Relaxed surfaces of BaPt2Be2 (I4/mmm)

Miller indices refer to the conventional cell with roughly a = 4.1 Å, c = 11.0 Å. A slab's termination, or an adsorbate's site, needn't be the most stable one. Unless it was free, the lattice is the bulk crystal's, which may come from another functional.

A (001) slab (6 Ba, 12 Be and 12 Pt atoms), relaxed in r2SCAN:
30
Lattice="5.7931 0 0 0 5.7931 0 0 0 33.2083" pbc="T T F"
Ba 0 0 8.222
Be 2.897 0 9.948
Be 0 2.897 9.935
Pt 1.463 1.465 10.782
Pt 4.33 1.465 10.782
Pt 1.463 4.328 10.782
Pt 4.33 4.328 10.782
Be 0 0 11.664
Be 2.897 2.897 11.77
Ba 2.897 0 13.71
Ba 0 2.897 13.711
Be 0 0 15.678
Be 2.897 2.897 15.69
Pt 1.448 1.448 16.604
Pt 4.345 1.448 16.604
Pt 1.448 4.345 16.604
Pt 4.345 4.345 16.604
Be 2.897 0 17.519
Be 0 2.897 17.53
Ba 0 0 19.498
Ba 2.897 2.897 19.499
Be 2.897 0 21.438
Be 0 2.897 21.545
Pt 1.463 1.432 22.426
Pt 4.33 1.432 22.426
Pt 1.463 4.361 22.426
Pt 4.33 4.361 22.426
Be 0 0 23.273
Be 2.897 2.897 23.26
Ba 0 2.897 24.987

A (001) slab (3 Ba, 6 Be and 6 Pt atoms), relaxed in r2SCAN with the first 5 atoms held:
15
Lattice="4.0963 0 0 0 4.0963 0 0 0 31.2197" pbc="T T F"
Be 2.048 2.048 13.703
Pt 2.048 0 14.616
Pt 0 2.048 14.616
Be 0 0 15.528
Ba 2.048 2.048 17.517
Be 0 0 7.999
Pt 2.048 0 8.851
Pt 0 2.048 8.851
Be 2.048 2.048 9.728
Ba 0 0 11.693
Be 0 0 19.498
Pt 2.048 0 20.438
Pt 0 2.048 20.438
Be 2.048 2.048 21.405
Ba 0 0 23.172

A (105) slab (12 Ba, 24 Be and 24 Pt atoms), relaxed in r2SCAN:
60
Lattice="8.1926 0 0 -2.0482 11.7706 0 0 0 27.9167" pbc="T T F"
Ba 0.006 0.508 8.041
Be 2.106 3.007 8.795
Be 6.079 2.99 8.792
Pt 2.042 5.185 8.946
Pt 6.144 5.167 8.946
Be -0.004 5.689 8.875
Be 4.093 5.635 9.193
Pt -0.003 3.258 9.343
Pt 4.093 3.299 9.563
Ba 2.05 8.369 9.862
Ba 6.154 8.238 9.99
Pt 2.072 1.445 10.411
Pt 6.12 1.44 10.412
Be 0.026 11.022 10.627
Be 4.073 11.017 10.629
Be -0.001 1.858 11.096
Be 4.096 1.911 11.279
Pt 6.145 11.387 11.34
Pt 2.05 11.452 11.427
Ba 2.033 4.688 11.944
Ba 6.155 4.655 11.96
Pt 0.005 9.632 12.388
Pt 4.093 9.62 12.385
Be 0.011 7.439 12.711
Be 4.086 7.413 12.685
Be 2.052 10.107 13.201
Be 6.143 10.079 13.161
Pt 6.142 7.851 13.436
Pt 2.052 7.874 13.451
Ba 2.03 1.086 13.954
Ba 6.163 1.072 13.963
Pt 0.002 6.077 14.481
Pt 4.093 6.054 14.465
Be 4.093 3.821 14.715
Be 0.002 3.849 14.755
Be 2.058 6.515 15.232
Be 6.134 6.489 15.206
Pt 2.051 4.308 15.531
Pt 6.139 4.296 15.529
Ba 4.112 9.24 15.972
Ba -0.011 9.273 15.956
Pt 4.095 2.476 16.489
Be 4.097 0.246 16.637
Pt 0 2.541 16.576
Be 0.001 0.3 16.821
Be 2.072 2.911 17.288
Be 6.118 2.906 17.29
Pt 2.073 0.717 17.505
Pt 6.121 0.712 17.506
Ba -0.009 5.69 17.927
Ba 4.094 5.559 18.055
Pt 2.051 10.629 18.353
Pt 6.147 10.67 18.574
Be 2.051 8.293 18.723
Be 6.148 8.239 19.041
Pt 4.103 8.743 18.97
Pt 0 8.761 18.97
Be 0.065 10.938 19.125
Be 4.038 10.921 19.122
Ba -0.006 1.65 19.875

A (103) slab (6 Ba, 12 Be and 12 Pt atoms), relaxed in r2SCAN:
30
Lattice="4.0963 0 0 -2.0482 8.4514 0 0 0 31.269" pbc="T T F"
Pt 2.048 2.383 8.409
Be 0 2.889 8.375
Ba 2.048 5.751 8.534
Be 2.048 0.206 8.703
Pt 0 0.613 9.292
Pt 0 7.445 10.619
Be 2.048 8.073 11.278
Ba 2.048 2.555 11.409
Be 0 5.409 11.497
Pt 2.048 5.992 12.106
Pt 0 4.504 13.534
Be 2.048 5.13 14.189
Ba 0 7.982 14.201
Be 0 2.398 14.292
Pt 2.048 3.01 14.936
Pt 0 1.497 16.333
Be 2.048 2.109 16.977
Ba 0 4.977 17.068
Be 2.048 7.829 17.08
Pt 2.048 0.003 17.735
Pt 2.048 6.967 19.163
Be 0 7.549 19.772
Ba 0 1.952 19.86
Be 2.048 4.886 19.991
Pt 0 5.514 20.65
Pt 2.048 3.894 21.977
Be 0 4.301 22.566
Ba 2.048 7.207 22.735
Be 2.048 1.619 22.894
Pt 0 2.124 22.86

A (102) slab (7 Ba, 14 Be and 14 Pt atoms), relaxed in r2SCAN:
35
Lattice="4.0963 0 0 0 14.2059 0 0 0 26.8923" pbc="T T F"
Be 0 7.088 8.03
Ba 2.048 4.063 8.448
Pt 2.048 7.244 8.672
Be 0 1.21 8.827
Pt 2.048 0.72 8.923
Be 2.048 12.803 9.507
Ba 0 9.779 9.676
Pt 0 13.296 10.037
Pt 0 6.007 10.23
Be 2.048 6.682 10.746
Be 0 4.167 11.477
Pt 2.048 11.854 11.56
Ba 2.048 1.306 11.872
Pt 2.048 4.801 11.988
Be 0 12.564 12.114
Be 2.048 9.924 12.697
Pt 0 10.635 13.238
Ba 0 7.119 13.446
Pt 0 3.602 13.655
Be 2.048 4.313 14.195
Be 0 1.674 14.778
Pt 2.048 9.437 14.904
Ba 2.048 12.932 15.02
Pt 2.048 2.384 15.333
Be 0 10.071 15.415
Be 2.048 7.556 16.146
Pt 0 8.231 16.662
Pt 0 0.942 16.855
Ba 0 4.458 17.216
Be 2.048 1.434 17.385
Pt 2.048 13.518 17.97
Be 0 13.027 18.066
Pt 2.048 6.993 18.22
Ba 2.048 10.175 18.445
Be 0 7.149 18.862
